Relaxed surfaces of CaNiRuB2 (I-4m2)

Miller indices refer to the conventional cell with roughly a = 3.7 Å, c = 10.0 Å. A slab's termination, or an adsorbate's site, needn't be the most stable one. Unless it was free, the lattice is the bulk crystal's, which may come from another functional.

A (001) slab (8 B, 4 Ca, 4 Ni and 4 Ru atoms), relaxed in r2SCAN:
20
Lattice="5.2413 0 0 0 5.2413 0 0 0 25.0022" pbc="T T F"
Ca 0 0 7.809
B 2.621 0 9.189
B 0 2.621 9.189
Ni 1.319 1.319 10.021
Ru 3.908 1.334 9.987
Ru 1.334 3.908 9.987
Ni 3.923 3.923 10.021
B 0 0 10.8
B 2.621 2.621 10.924
Ca 2.621 0 12.501
Ca 0 2.621 12.501
B 0 0 14.079
B 2.621 2.621 14.202
Ru 1.287 1.287 15.015
Ni 3.939 1.302 14.981
Ni 1.302 3.939 14.981
Ru 3.954 3.954 15.015
B 2.621 0 15.813
B 0 2.621 15.813
Ca 2.621 2.621 17.193

A (001) slab with H added as an adsorbate (16 B, 8 Ca, 1 H, 8 Ni and 8 Ru atoms), relaxed in r2SCAN with the first 22 atoms held:
41
Lattice="5.2413 5.2413 0 -5.2413 5.2413 0 0 0 25.0022" pbc="T T F"
Ca 0 0 6.559
Ca 0 5.241 6.559
B 0 2.621 7.939
B -2.621 5.241 7.939
B 2.621 5.241 7.939
B 0 7.862 7.939
Ru -1.334 1.334 8.737
Ru -3.908 3.908 8.737
Ru 1.334 3.908 8.737
Ru -1.334 6.575 8.737
Ni 1.319 1.319 8.771
Ni -1.319 3.923 8.771
Ni 3.923 3.923 8.771
Ni 1.319 6.56 8.771
B 0 0 9.55
B 0 5.241 9.55
B -2.621 2.621 9.674
B 2.621 2.621 9.674
Ca 0 2.621 11.251
Ca -2.621 5.241 11.251
Ca 2.621 5.241 11.251
Ca 0 7.862 11.251
B 0.019 5.242 12.816
B 5.222 5.241 12.816
B 2.617 2.63 12.958
B 2.625 7.853 12.958
Ru 1.279 1.283 13.726
Ni -3.939 3.94 13.711
Ru -1.279 3.959 13.726
Ni -1.303 6.543 13.711
Ni -1.3 1.304 13.758
Ni 1.3 3.938 13.758
Ru 1.283 6.53 13.784
Ru -1.283 9.194 13.784
B -2.621 5.241 14.547
B 2.621 5.241 14.56
B 0 7.862 14.58
B 0 2.621 14.77
Ca 2.542 2.56 15.925
Ca -2.542 2.682 15.925
H 0 2.621 16.061

A (001) slab with H added as an adsorbate (16 B, 8 Ca, 1 H, 8 Ni and 8 Ru atoms), relaxed in r2SCAN with the first 22 atoms held:
41
Lattice="5.2413 5.2413 0 -5.2413 5.2413 0 0 0 25.0022" pbc="T T F"
Ca 0 0 6.559
Ca 0 5.241 6.559
B 0 2.621 7.939
B -2.621 5.241 7.939
B 2.621 5.241 7.939
B 0 7.862 7.939
Ru -1.334 1.334 8.737
Ru -3.908 3.908 8.737
Ru 1.334 3.908 8.737
Ru -1.334 6.575 8.737
Ni 1.319 1.319 8.771
Ni -1.319 3.923 8.771
Ni 3.923 3.923 8.771
Ni 1.319 6.56 8.771
B 0 0 9.55
B 0 5.241 9.55
B -2.621 2.621 9.674
B 2.621 2.621 9.674
Ca 0 2.621 11.251
Ca -2.621 5.241 11.251
Ca 2.621 5.241 11.251
Ca 0 7.862 11.251
B 0.003 0.063 12.865
B -2.578 2.626 12.932
B 2.578 2.616 12.932
B -0.003 5.179 12.865
Ni -3.932 3.955 13.664
Ru 3.917 3.977 13.706
Ni -1.309 6.528 13.664
Ru 1.324 6.506 13.706
Ni -1.308 1.316 13.804
Ni 1.308 3.926 13.804
Ru -1.315 3.951 13.832
Ru -3.926 6.532 13.832
B 0 7.862 14.293
B 0 2.621 14.582
B 2.621 5.242 14.605
B -2.621 5.242 14.652
Ca -2.002 7.739 16.12
Ca 2.001 7.986 16.12
H 0 7.864 17.283

A (001) slab with CH3 added as an adsorbate (16 B, 1 C, 8 Ca, 3 H, 8 Ni and 8 Ru atoms), relaxed in r2SCAN with the first 22 atoms held:
44
Lattice="5.2413 5.2413 0 -5.2413 5.2413 0 0 0 25.0022" pbc="T T F"
Ca 0 0 6.559
Ca 0 5.241 6.559
B 0 2.621 7.939
B -2.621 5.241 7.939
B 2.621 5.241 7.939
B 0 7.862 7.939
Ru -1.334 1.334 8.737
Ru -3.908 3.908 8.737
Ru 1.334 3.908 8.737
Ru -1.334 6.575 8.737
Ni 1.319 1.319 8.771
Ni -1.319 3.923 8.771
Ni 3.923 3.923 8.771
Ni 1.319 6.56 8.771
B 0 0 9.55
B 0 5.241 9.55
B -2.621 2.621 9.674
B 2.621 2.621 9.674
Ca 0 2.621 11.251
Ca -2.621 5.241 11.251
Ca 2.621 5.241 11.251
Ca 0 7.862 11.251
B -5.22 5.22 12.807
B -0.028 5.262 12.822
B -2.634 2.636 12.968
B -2.611 7.841 12.979
Ni -1.296 1.3 13.677
Ni 1.293 3.94 13.687
Ni -3.935 3.936 13.778
Ru -1.297 3.97 13.756
Ru 3.954 3.964 13.765
Ru -3.955 6.509 13.755
Ni -1.312 6.54 13.809
Ru 1.284 6.518 13.77
B -0.003 2.619 14.542
B -0.001 7.863 14.544
B 2.621 5.242 14.564
B -2.632 5.243 14.867
Ca -2.478 2.503 15.921
Ca 2.515 2.712 15.905
C -2.718 5.12 16.542
H -3.603 4.524 16.827
H -1.808 4.687 16.997
H -2.894 6.017 17.17

A (001) slab with CH3 added as an adsorbate (16 B, 1 C, 8 Ca, 3 H, 8 Ni and 8 Ru atoms), relaxed in r2SCAN with the first 22 atoms held:
44
Lattice="5.2413 5.2413 0 -5.2413 5.2413 0 0 0 25.0022" pbc="T T F"
Ca 0 0 6.559
Ca 0 5.241 6.559
B 0 2.621 7.939
B -2.621 5.241 7.939
B 2.621 5.241 7.939
B 0 7.862 7.939
Ru -1.334 1.334 8.737
Ru -3.908 3.908 8.737
Ru 1.334 3.908 8.737
Ru -1.334 6.575 8.737
Ni 1.319 1.319 8.771
Ni -1.319 3.923 8.771
Ni 3.923 3.923 8.771
Ni 1.319 6.56 8.771
B 0 0 9.55
B 0 5.241 9.55
B -2.621 2.621 9.674
B 2.621 2.621 9.674
Ca 0 2.621 11.251
Ca -2.621 5.241 11.251
Ca 2.621 5.241 11.251
Ca 0 7.862 11.251
B 0.003 0.046 12.853
B -2.588 2.625 12.938
B 2.588 2.617 12.933
B -0.004 5.195 12.852
Ni -3.933 3.948 13.687
Ru 3.927 3.971 13.716
Ni -1.309 6.534 13.685
Ru 1.314 6.512 13.715
Ni -1.305 1.312 13.782
Ru -1.303 3.949 13.815
Ni 1.305 3.929 13.778
Ru -3.938 6.534 13.813
B 0 7.861 14.355
B 0 2.621 14.592
B -2.621 5.241 14.609
B 2.62 5.242 14.591
Ca -2.303 7.819 16.06
Ca 2.232 7.914 16.148
H -0.223 6.955 17.153
H -0.273 8.788 17.157
C 0.154 7.882 17.612
H -0.035 7.873 18.687
